Relaxed structures from a DFT study of gaseous Al(NH2)2; name: diamidoaluminium

They can include metastable forms and fragments. An ion may have rearranged or come apart. Learned potentials proposed many of the starting structures.

The neutral form of Al(NH2)2 (1 Al, 4 H and 2 N atoms, doublet), relaxed in ωB97X-D3(BJ):
7
pbc="F F F"
Al 0.887 0.19 0.282
N 0.488 0.055 -1.448
H 1.152 0.167 -2.196
H -0.428 -0.147 -1.819
N -0.419 -0.039 1.47
H -1.381 -0.244 1.245
H -0.298 0.019 2.468

The cation of Al(NH2)2 (1 Al, 4 H and 2 N atoms, charge +1, singlet), relaxed in ωB97X-D3(BJ):
7
pbc="F F F"
Al 0 0 0
N 0.602 -0.031 -1.603
H 1.419 0.472 -1.922
H 0.19 -0.555 -2.364
N -0.602 0.031 1.604
H -1.282 0.694 1.951
H -0.326 -0.61 2.335

The anion of Al(NH2)2 (1 Al, 4 H and 2 N atoms, charge -1, singlet), relaxed in ωB97X-D3(BJ):
7
pbc="F F F"
Al 1.159 0.219 0.37
N 0.455 0.058 -1.342
H 1.012 0.148 -2.179
H -0.512 -0.116 -1.586
N -0.39 -0.042 1.363
H -1.316 -0.236 1.002
H -0.408 -0.031 2.372
